Relaxed point defects in Cu3PSe4 (Pmn21)

Each is one defect in a periodic cell, named by the atoms that it adds and removes. Nearby atoms may have rearranged, and its site needn't be the most stable one. Unless it was free, the lattice is the bulk crystal's, which may come from another functional.

One interstitial C atom (CCu24P8Se32, charge +1, atomic moments summing to 0.8 μB), loosely relaxed in r2SCAN:
65
Lattice="7.6747 6.6686 -6.3768 7.6747 -6.6686 -6.3768 -7.6747 6.6686 -6.3768" pbc="T T T"
P 7.771 4.514 -16.33
C 6.908 5.754 -15.435
Se 9.796 4.347 -15.279
Se 3.776 8.037 -15.042
Se 5.378 4.832 -14.87
Cu 2.004 11.117 -12.987
Cu 9.601 4.508 -12.903
Cu 7.728 1.017 -12.833
P 11.55 1.128 -12.754
P 3.867 1.189 -12.823
Cu 1.89 4.483 -12.825
Cu 0.006 1.038 -12.74
Cu -0.019 7.718 -12.731
P 3.82 7.854 -12.742
Cu 5.561 4.539 -12.491
Se 9.674 2.236 -12.063
Se 1.988 2.234 -12.012
Se 5.734 2.217 -12.025
Se 1.99 8.925 -12.018
Se 0.091 12.09 -12.048
Se -0.037 5.497 -11.869
Se 7.652 5.474 -11.877
Se 3.668 5.784 -11.863
Cu 3.899 -0.899 -9.668
Cu 5.768 2.094 -9.657
Cu 9.468 2.161 -9.701
P 7.63 -1.158 -9.593
Cu 11.188 -0.777 -9.594
Cu 1.697 1.95 -9.634
Cu -1.936 2.277 -9.595
P 7.682 5.521 -9.604
P -0.015 5.551 -9.599
Cu 2.174 8.739 -9.637
Cu -1.506 9.416 -9.573
Cu 3.766 5.45 -9.469
Se 9.581 4.467 -8.97
Se 5.853 4.37 -8.853
Se 5.772 -2.205 -8.842
Se 9.469 -2.242 -8.825
Se 7.652 0.932 -8.767
Se 1.749 4.309 -8.845
Se -1.883 4.54 -8.819
Se 0.148 7.666 -8.833
Se -0.221 0.816 -8.678
Se 3.772 1.266 -8.697
Se -3.595 8.035 -8.719
Se 3.998 7.678 -8.624
Cu 1.942 4.496 -6.473
Cu 5.759 4.483 -6.472
Cu 5.697 -2.141 -6.448
P 3.815 1.182 -6.401
Cu -1.944 4.532 -6.438
Cu -0.078 1.062 -6.279
Se -3.856 5.753 -5.683
Se 5.717 -4.418 -5.609
Se 3.792 -0.923 -5.638
Se 1.959 2.242 -5.637
Se -2.023 2.289 -5.574
Se 5.672 2.253 -5.604
Se 3.842 5.705 -5.579
Se 0.001 5.487 -5.491
Cu 2.031 2.124 -3.257
Cu 3.838 -0.842 -3.24
Cu -1.826 2.18 -3.191
Se 0.092 0.956 -2.409

One interstitial N atom (Cu24NP8Se32, charge -3), loosely relaxed in r2SCAN:
65
Lattice="7.6747 6.6686 -6.3768 7.6747 -6.6686 -6.3768 -7.6747 6.6686 -6.3768" pbc="T T T"
P 7.692 5.523 -15.982
Se 5.825 4.419 -15.217
Se 9.533 4.453 -15.249
Se 3.822 7.871 -15.016
Cu 1.909 4.908 -12.957
Cu 9.709 4.671 -12.882
P 11.455 1.124 -12.827
Cu 5.611 4.505 -12.836
Cu 1.929 11.052 -12.755
Cu -0.062 1.185 -12.689
Cu 7.577 1.24 -12.658
P 3.862 8.067 -12.667
P 3.576 0.975 -12.327
Se 1.816 2.591 -12.283
Se 9.649 2.321 -12.068
Se 3.835 5.858 -12.007
Se 1.661 8.812 -12.005
Se 5.543 2.253 -11.947
Se 7.648 5.242 -11.86
Se -0.139 5.339 -11.915
Se 0.076 12.279 -11.882
N 2.979 0.605 -10.844
Cu 3.911 -0.85 -9.978
Cu 2.109 2.113 -9.97
P 7.669 -1.101 -9.656
Cu -1.903 2.089 -9.652
Cu 9.599 2.189 -9.683
Cu 11.561 -0.991 -9.639
Cu 5.659 2.188 -9.56
P 0.034 5.467 -9.618
P 7.656 5.496 -9.567
Cu 3.803 5.66 -9.606
Cu 1.805 8.814 -9.628
Cu -1.896 8.766 -9.53
Cu -3.868 5.696 -9.431
Se 5.741 -2.164 -8.919
Se 9.51 -2.184 -8.9
Se 7.653 0.985 -8.858
Se 1.909 4.332 -8.854
Se -1.791 4.364 -8.88
Se 0.059 0.935 -8.842
Se 9.492 4.406 -8.784
Se 5.803 4.451 -8.775
Se 0.009 7.519 -8.692
Se 3.83 7.89 -8.733
Se -3.867 7.866 -8.538
Se 3.817 1.172 -8.403
Cu 5.497 -2.121 -6.548
Cu 0.171 0.679 -6.49
Cu 7.65 0.779 -6.515
Cu -1.536 4.244 -6.533
Cu 1.916 4.402 -6.436
Cu 5.854 4.479 -6.381
P 3.907 1.362 -6.121
Se -3.596 5.287 -5.931
Se 5.574 -4.404 -5.669
Se 3.857 5.657 -5.657
Se -1.537 2.082 -5.632
Se 1.751 2.189 -5.556
Se 3.826 -0.838 -5.465
Se 5.988 2.223 -5.546
Se 0.083 5.648 -5.528
Cu -1.832 2.194 -3.282
Cu 1.905 2.122 -3.168
Se -0.021 0.91 -2.341

One interstitial N atom (Cu24NP8Se32, charge -1), loosely relaxed in r2SCAN:
65
Lattice="7.6747 6.6686 -6.3768 7.6747 -6.6686 -6.3768 -7.6747 6.6686 -6.3768" pbc="T T T"
P 7.698 5.527 -15.976
Se 9.536 4.431 -15.167
Se 5.824 4.503 -15.217
Se 3.835 7.886 -15.067
Cu 7.942 0.794 -12.861
P 11.511 1.154 -12.787
Cu 1.866 4.518 -12.831
Cu 5.81 4.511 -12.838
Cu 9.622 4.487 -12.774
P 3.838 7.765 -12.793
Cu 2.071 11.198 -12.819
P 3.836 1.441 -12.344
Se 1.553 2.206 -12.289
Se 6.121 2.203 -12.287
Se 1.998 8.887 -12.066
Se 9.674 2.203 -12.007
Se 3.839 5.641 -12.019
Se 3.837 -0.841 -11.905
Se -0.03 5.556 -11.877
Se 7.703 5.553 -11.878
Se 0.03 12.01 -11.866
N 3.834 2.196 -10.873
Cu 2.084 2.046 -10.001
Cu 5.586 2.039 -10.001
Cu 1.927 8.858 -9.685
P 7.65 -1.143 -9.599
Cu 11.51 -0.979 -9.619
Cu -1.845 2.149 -9.604
Cu 9.516 2.152 -9.606
P 0.016 5.506 -9.611
P 7.654 5.507 -9.611
Cu 3.836 5.622 -9.601
Cu 3.835 -0.962 -9.514
Cu -1.924 8.852 -9.522
Cu -3.845 5.783 -9.385
Se 0.134 1.001 -8.869
Se 7.539 1 -8.871
Se 1.846 4.386 -8.873
Se 5.826 4.384 -8.876
Se 5.812 -2.237 -8.796
Se 9.526 -2.167 -8.835
Se -1.843 4.442 -8.825
Se 9.511 4.44 -8.82
Se 0.052 7.594 -8.839
Se 3.836 7.844 -8.691
Se 3.835 1.239 -8.498
Se -3.838 7.984 -8.484
Cu 7.404 -5.872 -6.479
Cu 7.621 1.09 -6.452
Cu 1.952 4.475 -6.483
Cu 5.722 4.47 -6.486
Cu 5.729 -2.181 -6.404
Cu 0.052 1.088 -6.45
Cu -2.074 4.528 -6.448
P 3.836 1.082 -6.225
Se -1.997 2.221 -5.685
Se 5.673 -4.463 -5.628
Se 3.839 5.714 -5.64
Se 1.997 2.239 -5.543
Se 5.676 2.238 -5.542
Se -0.033 5.34 -5.49
Se 3.839 -1.006 -5.432
Cu -1.927 2.187 -3.306
Cu 1.923 2.184 -3.144
Se -0.053 0.924 -2.458
